Relaxed structures: I4/mcm CuAl2(211) on Fm-3m TiN(100)

2 cells of CuAl2(211) on 8 of TiN(100), with [11-3] along [010]; the film is strained by +1.5% and −4.0% in the plane and +1.4% along its normal. The learned potential PET-MAD placed the film on the substrate, for up to three pairs of terminations. DFT then relaxed up to 6 Å on each side of the interface, with the rest of the substrate held and the rest of the film rigid, and the same atoms of each slab alone.

The interface (40 Al, 20 Cu, 48 N and 48 Ti atoms), relaxed in r2SCAN+rVV10:
156
Lattice="-5.9858 5.9858 0 -2.9929 -8.9787 0 0 0 38.4" pbc="T T F"
N -2.991 -5.986 7.646
N -5.984 -2.993 7.646
N -2.991 -2.993 7.646
N -5.984 0 7.646
N -2.991 0 7.646
N -5.984 2.992 7.646
N -2.991 2.993 7.646
N -5.984 5.985 7.646
Ti -4.489 -4.492 7.828
Ti -7.482 -1.499 7.828
Ti -4.489 -1.499 7.828
Ti -1.496 -1.499 7.828
Ti -7.482 1.494 7.828
Ti -4.489 1.494 7.828
Ti -1.496 1.494 7.828
Ti -4.489 4.487 7.828
Ti -2.995 -5.988 9.829
N -4.49 -4.491 9.809
N -1.497 -4.491 9.809
Ti -5.988 -2.995 9.829
Ti -2.995 -2.995 9.829
N -7.482 -1.498 9.809
N -4.49 -1.498 9.809
N -1.497 -1.498 9.809
Ti -5.988 -0.002 9.829
Ti -2.995 -0.002 9.829
Ti -0.002 -0.002 9.829
N -4.49 1.495 9.809
N -1.497 1.495 9.809
Ti -5.988 2.991 9.829
Ti -2.995 2.991 9.829
N -4.49 4.488 9.809
N -2.993 -5.987 11.939
Ti -4.492 -4.49 11.909
Ti -1.499 -4.49 11.909
N -5.986 -2.994 11.939
N -2.993 -2.994 11.939
Ti -7.485 -1.497 11.909
Ti -4.492 -1.497 11.909
Ti -1.499 -1.497 11.909
N -5.986 -0.001 11.939
N -2.993 -0.001 11.939
N -0.001 -0.001 11.939
Ti -4.492 1.496 11.909
Ti -1.499 1.496 11.909
N -5.986 2.992 11.939
N -2.993 2.992 11.939
Ti -4.492 4.489 11.909
N -4.494 -4.489 14.009
N -1.496 -4.49 14.035
N -7.487 -1.498 14.033
N -4.492 -1.499 14.021
N -1.498 -1.502 14.028
Ti -3.004 -0.002 14.049
N -4.494 1.495 14.01
N -1.499 1.493 14.002
Ti -5.985 2.982 14.049
Ti -2.996 2.987 14.042
N -4.496 4.489 14.023
Ti -3.001 -5.974 14.057
Ti -5.982 -3.001 14.051
Ti -2.995 -2.986 14.054
Ti -5.98 -0.01 14.063
Ti -0.012 0.002 14.053
Ti -7.505 -4.465 16.134
Ti -4.499 -4.479 16.119
Ti -4.501 -1.519 16.137
Ti -4.509 1.503 16.125
Ti -1.498 1.496 16.107
N -3.003 -5.982 16.162
N -5.996 -2.992 16.176
N -2.99 -3.002 16.164
Ti -7.493 -1.491 16.186
Ti -1.477 -1.524 16.168
N -5.982 -0.012 16.17
N -2.999 -0.006 16.154
N -0.015 0.01 16.154
Ti -7.47 1.487 16.188
N -5.983 2.988 16.17
N -2.997 2.995 16.153
Ti -3.115 -5.954 18.201
N -4.511 -4.473 18.21
Ti -5.972 -3.047 18.235
Ti -3.003 -3.037 18.218
N -4.479 -1.521 18.241
Ti -5.907 -0.037 18.214
Ti -3.006 0.033 18.197
Ti -0.107 0.058 18.185
N -4.475 1.487 18.245
N -1.531 1.497 18.194
Ti -5.866 2.995 18.235
Ti -2.994 2.977 18.2
N -7.5 -4.459 18.258
N -7.507 -1.476 18.321
N -1.49 -1.51 18.314
N -7.452 1.461 18.325
Cu -7.884 -3.999 20.235
Cu -4.101 -1.774 20.226
Al -7.774 -1.373 20.305
Al -7.01 1.506 20.277
Al -1.478 -1.663 20.357
Al -4.655 -6.104 20.766
Al -3.309 0.322 21.116
Al -5.892 -3.099 21.235
Al -3.296 -3.88 21.318
Cu -5.743 -0.427 21.328
Cu -0.805 0.553 21.265
Al -4.658 2.831 21.293
Cu -7.442 0.657 22.589
Al -8.201 -3.625 22.745
Cu -2.756 1.966 22.756
Al -3.967 -1.801 22.891
Al -1.076 -2.849 23.033
Al -3.362 -6.715 23.268
Al -5.421 -4.639 23.307
Al -5.019 0.865 23.366
Al -6.595 -1.596 23.609
Al -1.936 -0.165 23.624
Cu -3.068 -4.115 23.842
Cu -4.596 3.231 23.849
Cu -4.801 -2.91 25.015
Cu -6.284 4.55 24.997
Al -7.359 0.53 25.192
Al -2.802 2.021 25.253
Al -2.906 -7.989 25.573
Al -4.402 -0.507 25.573
Al -6.893 -4.099 25.697
Al -2.404 -2.603 25.697
Al -3.989 -5.143 26.017
Al -5.485 2.339 26.017
Cu -6.504 -1.68 26.207
Cu -2.015 -0.184 26.207
Cu -2.251 -6.42 27.396
Cu -3.748 1.062 27.396
Al -4.728 -2.926 27.606
Al -6.224 4.556 27.606
Al -6.347 -5.486 27.915
Al -1.858 -3.99 27.915
Al -4.342 -7.594 28.037
Al -5.838 -0.112 28.037
Al -7.377 -2.621 28.358
Al -2.888 -1.124 28.358
Cu -3.985 -5.138 28.532
Cu -5.482 2.344 28.532
Cu -5.701 -3.861 29.845
Cu -1.211 -2.364 29.845
Al -2.43 -6.573 30.038
Al -3.927 0.909 30.038
Al -3.264 -3.665 30.375
Al -5.572 -1.394 30.437
Al -1.083 0.103 30.437
Al -4.761 3.817 30.375
Al -5.073 -6.163 30.521
Al -6.569 1.319 30.521
Cu -7.634 -2.753 30.845
Cu -3.145 -1.256 30.845

The strained slab of I4/mcm CuAl2(211) alone (40 Al and 20 Cu atoms), relaxed in r2SCAN+rVV10:
60
Lattice="-5.9858 5.9858 0 -2.9929 -8.9787 0 0 0 24" pbc="T T F"
Cu -8.146 -3.269 6.758
Cu -3.656 -1.771 6.759
Al -4.734 -5.874 6.999
Al -6.231 1.61 7.001
Al -5.717 -3.172 7.127
Al -1.226 -1.677 7.126
Al -8.077 -0.833 7.143
Al -3.588 0.667 7.14
Al -2.894 -3.961 7.494
Al -4.39 3.521 7.494
Cu -5.619 -0.7 7.713
Cu -1.13 0.795 7.713
Cu -7.304 0.573 9.042
Cu -2.815 2.07 9.043
Al -8.456 -3.452 9.228
Al -3.966 -1.956 9.228
Al -5.478 -4.447 9.538
Al -0.989 -2.95 9.539
Al -3.43 -6.593 9.682
Al -4.926 0.889 9.682
Al -6.594 -1.651 9.994
Al -2.105 -0.154 9.994
Cu -3.077 -4.145 10.179
Cu -4.573 3.338 10.179
Cu -4.817 -2.92 11.396
Cu -6.313 4.562 11.396
Al -7.348 0.536 11.582
Al -2.859 2.032 11.582
Al -2.927 -7.978 11.937
Al -4.424 -0.496 11.937
Al -6.915 -4.088 12.061
Al -2.425 -2.592 12.061
Al -4.01 -5.133 12.381
Al -5.507 2.35 12.381
Cu -6.526 -1.67 12.572
Cu -2.036 -0.173 12.572
Cu -2.273 -6.409 13.76
Cu -3.769 1.073 13.76
Al -4.75 -2.915 13.971
Al -6.246 4.567 13.971
Al -6.369 -5.476 14.279
Al -1.879 -3.979 14.279
Al -4.363 -7.584 14.402
Al -5.86 -0.101 14.402
Al -7.399 -2.61 14.722
Al -2.91 -1.113 14.722
Cu -4.007 -5.127 14.897
Cu -5.503 2.355 14.897
Cu -5.722 -3.85 16.21
Cu -1.233 -2.354 16.21
Al -2.452 -6.562 16.403
Al -3.948 0.92 16.403
Al -3.286 -3.654 16.739
Al -4.782 3.828 16.739
Al -5.594 -1.383 16.802
Al -1.105 0.114 16.802
Al -5.095 -6.153 16.886
Al -6.591 1.33 16.886
Cu -7.656 -2.742 17.21
Cu -3.167 -1.245 17.21
